Relaxed structures from a DFT study of AlH(CH3)2 adsorbed on Al-terminated RuAl(100) precovered with 16.7 O per nm²

They can include metastable forms and reference structures, such as a clean host or a free molecule. Learned potentials proposed many of the starting structures, and made any amorphous part.

A slab (Al48O18Ru36), relaxed in rev-vdW-DF2 with the first 48 atoms held:
102
Lattice="10.7907 0 0 -4.1503 9.9606 0 0 0 25" pbc="T T F"
Al 0 0 6
Al 4.15 0.83 6
Al 8.3 1.66 6
Al 1.66 2.49 6
Al 5.81 3.32 6
Al -0.83 4.15 6
Al 3.32 4.98 6
Al 7.471 5.81 6
Al 0.83 6.64 6
Al 4.98 7.471 6
Al -1.66 8.3 6
Al 2.49 9.131 6
Ru 2.075 0.415 7.496
Ru 6.225 1.245 7.496
Ru -0.415 2.075 7.496
Ru 3.735 2.905 7.496
Ru 7.886 3.735 7.496
Ru 1.245 4.565 7.496
Ru 5.395 5.395 7.496
Ru -1.245 6.225 7.496
Ru 2.905 7.056 7.496
Ru 7.055 7.886 7.496
Ru 0.415 8.716 7.496
Ru 4.565 9.546 7.496
Al 0 0 8.993
Al 4.15 0.83 8.993
Al 8.3 1.66 8.993
Al 1.66 2.49 8.993
Al 5.81 3.32 8.993
Al -0.83 4.15 8.993
Al 3.32 4.98 8.993
Al 7.471 5.81 8.993
Al 0.83 6.64 8.993
Al 4.98 7.471 8.993
Al -1.66 8.3 8.993
Al 2.49 9.131 8.993
Ru 2.075 0.415 10.489
Ru 6.225 1.245 10.489
Ru -0.415 2.075 10.489
Ru 3.735 2.905 10.489
Ru 7.886 3.735 10.489
Ru 1.245 4.565 10.489
Ru 5.395 5.395 10.489
Ru -1.245 6.225 10.489
Ru 2.905 7.056 10.489
Ru 7.055 7.886 10.489
Ru 0.415 8.716 10.489
Ru 4.565 9.546 10.489
Al 4.211 0.879 11.944
Al 5.75 3.271 11.945
Al -0.77 4.199 11.944
Al 0.77 6.592 11.945
Al 5.041 7.519 11.944
Al 6.58 9.912 11.945
Al 8.275 1.579 11.971
Al 1.686 2.571 11.971
Al 3.294 4.9 11.971
Al 7.497 5.891 11.971
Al -1.686 8.22 11.971
Al 2.517 9.212 11.971
Ru 2.075 0.416 13.276
Ru 7.886 3.736 13.276
Ru 2.905 7.056 13.276
Ru -0.415 2.075 13.357
Ru 5.396 5.396 13.358
Ru 0.416 8.716 13.358
Ru 6.23 1.294 13.514
Ru 3.731 2.856 13.513
Ru 1.25 4.614 13.514
Ru -1.25 6.176 13.513
Ru 7.06 7.935 13.514
Ru 4.561 9.496 13.513
O 0.828 1.103 14.788
O 9.133 3.048 14.787
O 6.639 4.423 14.789
O 4.152 6.369 14.787
O 1.658 7.743 14.788
O -0.827 9.69 14.787
Al 8.024 1.742 15.384
Al 1.936 2.409 15.385
Al 3.044 5.063 15.384
Al 7.746 5.729 15.386
Al -1.936 8.384 15.383
Al 2.766 9.05 15.385
Al 10.181 0.162 15.589
Al 4.761 0.671 15.59
Al 5.2 3.482 15.588
Al -0.221 3.99 15.589
Al 0.22 6.802 15.588
Al 5.589 7.31 15.589
O 3.69 2.095 15.709
O 6.268 2.056 15.709
O -1.29 5.415 15.71
O 1.289 5.377 15.709
O 4.521 8.735 15.709
O 7.099 8.697 15.709
O 9.153 1.167 16.55
O 0.806 2.985 16.551
O 4.172 4.487 16.551
O 6.616 6.306 16.552
O -0.809 7.807 16.55
O 1.637 9.625 16.552

A slab (Al49C2H7O18Ru36), relaxed in rev-vdW-DF2 with the first 48 atoms held:
112
Lattice="10.7907 0 0 -4.1503 9.9606 0 0 0 27.5" pbc="T T F"
Al 0 0 6
Al 4.15 0.83 6
Al 8.3 1.66 6
Al 1.66 2.49 6
Al 5.81 3.32 6
Al -0.83 4.15 6
Al 3.32 4.98 6
Al 7.471 5.81 6
Al 0.83 6.64 6
Al 4.98 7.471 6
Al -1.66 8.3 6
Al 2.49 9.131 6
Ru 2.075 0.415 7.496
Ru 6.225 1.245 7.496
Ru -0.415 2.075 7.496
Ru 3.735 2.905 7.496
Ru 7.886 3.735 7.496
Ru 1.245 4.565 7.496
Ru 5.395 5.395 7.496
Ru -1.245 6.225 7.496
Ru 2.905 7.056 7.496
Ru 7.055 7.886 7.496
Ru 0.415 8.716 7.496
Ru 4.565 9.546 7.496
Al 0 0 8.993
Al 4.15 0.83 8.993
Al 8.3 1.66 8.993
Al 1.66 2.49 8.993
Al 5.81 3.32 8.993
Al -0.83 4.15 8.993
Al 3.32 4.98 8.993
Al 7.471 5.81 8.993
Al 0.83 6.64 8.993
Al 4.98 7.471 8.993
Al -1.66 8.3 8.993
Al 2.49 9.131 8.993
Ru 2.075 0.415 10.489
Ru 6.225 1.245 10.489
Ru -0.415 2.075 10.489
Ru 3.735 2.905 10.489
Ru 7.886 3.735 10.489
Ru 1.245 4.565 10.489
Ru 5.395 5.395 10.489
Ru -1.245 6.225 10.489
Ru 2.905 7.056 10.489
Ru 7.055 7.886 10.489
Ru 0.415 8.716 10.489
Ru 4.565 9.546 10.489
Al 0.052 0.095 11.849
Al 4.96 7.408 11.819
Al 4.155 0.784 11.941
Al 7.479 5.89 11.926
Al 8.307 1.707 11.966
Al 1.632 2.544 12.012
Al 5.749 3.286 11.972
Al -0.811 4.134 11.988
Al 0.86 6.651 12.004
Al -1.692 8.29 11.96
Al 2.417 9.096 11.998
Al 3.31 4.879 12.086
Ru 7.817 3.811 13.333
Ru 6.839 8.061 13.336
Ru 4.707 9.465 13.277
Ru 1.977 0.405 13.416
Ru 5.492 5.437 13.446
Ru -1.253 6.237 13.387
Ru 0.303 8.717 13.423
Ru 6.258 1.224 13.531
Ru -0.447 2.035 13.475
Ru 3.756 2.614 13.497
Ru 1.193 4.624 13.504
Ru 3.082 7.045 13.461
O 7.71 0.205 14.778
O 6.651 4.572 14.964
O 4.579 6.442 15.002
Al -1.89 8.369 15.219
Al 8.214 2.128 15.309
Al 0.509 6.938 15.359
O 7.086 7.918 15.432
Al 5.173 3.367 15.539
Al 2.943 5.457 15.54
Al 6.338 9.724 15.512
O 9.898 1.478 15.582
O -1.404 6.584 15.648
O -0.097 8.738 15.64
O 1.56 0.093 15.731
O 6.424 2.083 15.73
O 0.99 5.17 15.673
O 2.345 7.267 15.723
O 3.961 1.735 15.815
Al 2.208 1.784 15.754
Al -0.02 3.52 15.797
Al 5.122 0.376 15.857
Al 8.096 5.287 15.924
Al 3.268 8.862 16.098
O 9.001 3.77 16.185
O 3.955 4.316 16.346
Al 5.696 7.056 16.357
O 5.029 8.774 16.479
O 1.216 2.753 16.719
O 2.062 9.659 17.006
O 7 5.989 17.128
H 4.778 6.572 17.762
H 6.175 3.107 18.279
Al 6.054 5.677 18.677
H 4.58 3.567 18.901
C 5.657 3.78 18.988
H 6.727 7.947 19.735
H 5.98 3.468 19.994
C 6.593 6.915 20.098
H 7.548 6.604 20.555
H 5.853 6.955 20.914

A slab (Al49C2H7O18Ru36), relaxed in rev-vdW-DF2 with the first 48 atoms held:
112
Lattice="10.7907 0 0 -4.1503 9.9606 0 0 0 27.5" pbc="T T F"
Al 0 0 6
Al 4.15 0.83 6
Al 8.3 1.66 6
Al 1.66 2.49 6
Al 5.81 3.32 6
Al -0.83 4.15 6
Al 3.32 4.98 6
Al 7.471 5.81 6
Al 0.83 6.64 6
Al 4.98 7.471 6
Al -1.66 8.3 6
Al 2.49 9.131 6
Ru 2.075 0.415 7.496
Ru 6.225 1.245 7.496
Ru -0.415 2.075 7.496
Ru 3.735 2.905 7.496
Ru 7.886 3.735 7.496
Ru 1.245 4.565 7.496
Ru 5.395 5.395 7.496
Ru -1.245 6.225 7.496
Ru 2.905 7.056 7.496
Ru 7.055 7.886 7.496
Ru 0.415 8.716 7.496
Ru 4.565 9.546 7.496
Al 0 0 8.993
Al 4.15 0.83 8.993
Al 8.3 1.66 8.993
Al 1.66 2.49 8.993
Al 5.81 3.32 8.993
Al -0.83 4.15 8.993
Al 3.32 4.98 8.993
Al 7.471 5.81 8.993
Al 0.83 6.64 8.993
Al 4.98 7.471 8.993
Al -1.66 8.3 8.993
Al 2.49 9.131 8.993
Ru 2.075 0.415 10.489
Ru 6.225 1.245 10.489
Ru -0.415 2.075 10.489
Ru 3.735 2.905 10.489
Ru 7.886 3.735 10.489
Ru 1.245 4.565 10.489
Ru 5.395 5.395 10.489
Ru -1.245 6.225 10.489
Ru 2.905 7.056 10.489
Ru 7.055 7.886 10.489
Ru 0.415 8.716 10.489
Ru 4.565 9.546 10.489
Al 4.186 0.869 11.931
Al 5.747 3.284 11.939
Al -0.762 4.191 11.949
Al 5.031 7.522 11.937
Al 6.581 9.917 11.926
Al 8.279 1.58 11.971
Al 1.681 2.566 11.974
Al 3.301 4.903 11.976
Al 7.497 5.888 11.963
Al 0.772 6.59 11.95
Al -1.68 8.231 11.97
Al 2.546 9.215 11.988
Ru 2.043 0.424 13.304
Ru 7.894 3.739 13.276
Ru 2.914 7.063 13.289
Ru -0.404 2.048 13.375
Ru 5.401 5.404 13.369
Ru 0.439 8.714 13.355
Ru 6.192 1.306 13.464
Ru 3.719 2.847 13.513
Ru 1.259 4.614 13.516
Ru -1.256 6.183 13.53
Ru 7.042 7.938 13.458
Ru 4.58 9.516 13.551
O 9.159 3.027 14.78
O 6.647 4.414 14.796
O 4.167 6.408 14.818
O 1.689 7.75 14.808
O -0.807 9.682 14.77
O 0.762 1.066 14.861
Al 8.018 1.683 15.188
Al -1.874 8.314 15.289
Al 1.927 2.377 15.375
Al 3.08 5.059 15.367
Al 7.765 5.686 15.425
Al 2.851 9.009 15.429
O 7.152 8.618 15.548
Al 4.788 0.651 15.586
O 6.269 2.023 15.647
Al 5.205 3.456 15.562
Al -0.199 3.987 15.566
Al 0.262 6.788 15.587
Al 5.639 7.331 15.567
O 3.687 2.064 15.719
O -1.275 5.391 15.737
O 1.32 5.356 15.715
O 4.641 8.798 15.822
Al 10.388 0.142 16.12
O 4.194 4.464 16.539
O -0.779 7.802 16.528
O 8.997 1.248 16.584
O 0.786 2.956 16.554
O 6.636 6.315 16.559
O 1.696 9.629 16.551
H 1.472 0.243 17.703
C 0.419 0.062 17.994
Al 9.195 1.177 18.382
H 7.012 8.991 18.375
H -0.469 3.443 18.832
H 0.378 0.725 18.888
H 8.551 3.597 18.904
H 4.286 9.911 19.046
C 9.401 2.947 19.178
H 9.425 2.918 20.278

A slab (Al48O18Ru36), relaxed in rev-vdW-DF2 with the first 48 atoms held:
102
Lattice="10.7907 0 0 -4.1503 9.9606 0 0 0 27.5" pbc="T T F"
Al 0 0 6
Al 4.15 0.83 6
Al 8.3 1.66 6
Al 1.66 2.49 6
Al 5.81 3.32 6
Al -0.83 4.15 6
Al 3.32 4.98 6
Al 7.471 5.81 6
Al 0.83 6.64 6
Al 4.98 7.471 6
Al -1.66 8.3 6
Al 2.49 9.131 6
Ru 2.075 0.415 7.496
Ru 6.225 1.245 7.496
Ru -0.415 2.075 7.496
Ru 3.735 2.905 7.496
Ru 7.886 3.735 7.496
Ru 1.245 4.565 7.496
Ru 5.395 5.395 7.496
Ru -1.245 6.225 7.496
Ru 2.905 7.056 7.496
Ru 7.055 7.886 7.496
Ru 0.415 8.716 7.496
Ru 4.565 9.546 7.496
Al 0 0 8.993
Al 4.15 0.83 8.993
Al 8.3 1.66 8.993
Al 1.66 2.49 8.993
Al 5.81 3.32 8.993
Al -0.83 4.15 8.993
Al 3.32 4.98 8.993
Al 7.471 5.81 8.993
Al 0.83 6.64 8.993
Al 4.98 7.471 8.993
Al -1.66 8.3 8.993
Al 2.49 9.131 8.993
Ru 2.075 0.415 10.489
Ru 6.225 1.245 10.489
Ru -0.415 2.075 10.489
Ru 3.735 2.905 10.489
Ru 7.886 3.735 10.489
Ru 1.245 4.565 10.489
Ru 5.395 5.395 10.489
Ru -1.245 6.225 10.489
Ru 2.905 7.056 10.489
Ru 7.055 7.886 10.489
Ru 0.415 8.716 10.489
Ru 4.565 9.546 10.489
Al 4.211 0.879 11.945
Al 5.75 3.271 11.945
Al -0.77 4.2 11.945
Al 0.77 6.591 11.945
Al 5.041 7.519 11.944
Al 6.58 9.912 11.944
Al 8.274 1.58 11.97
Al 1.687 2.571 11.971
Al 3.293 4.9 11.971
Al 7.497 5.891 11.971
Al -1.687 8.22 11.971
Al 2.517 9.211 11.971
Ru 2.075 0.415 13.276
Ru 7.886 3.735 13.276
Ru 2.905 7.056 13.277
Ru -0.415 2.075 13.355
Ru 5.395 5.395 13.356
Ru 0.415 8.715 13.357
Ru 6.231 1.294 13.514
Ru 3.73 2.857 13.515
Ru 1.25 4.614 13.514
Ru -1.25 6.177 13.515
Ru 7.059 7.935 13.513
Ru 4.56 9.497 13.514
O 0.827 1.103 14.786
O 9.134 3.048 14.787
O 6.637 4.423 14.786
O 4.155 6.368 14.786
O 1.656 7.743 14.787
O -0.827 9.687 14.787
Al 8.026 1.742 15.384
Al 1.937 2.406 15.384
Al 3.045 5.063 15.383
Al 7.747 5.727 15.383
Al -1.936 8.381 15.383
Al 2.767 9.047 15.384
Al 10.183 0.16 15.59
Al 4.76 0.669 15.59
Al 5.202 3.481 15.591
Al -0.221 3.99 15.591
Al 0.22 6.799 15.592
Al 5.591 7.311 15.592
O 3.693 2.095 15.708
O 6.271 2.056 15.708
O -1.288 5.415 15.709
O 1.29 5.375 15.708
O 4.521 8.735 15.708
O 7.1 8.695 15.709
O 9.154 1.165 16.55
O 0.809 2.984 16.55
O 1.64 9.626 16.55
O 4.173 4.486 16.55
O 6.62 6.304 16.55
O -0.807 7.807 16.551
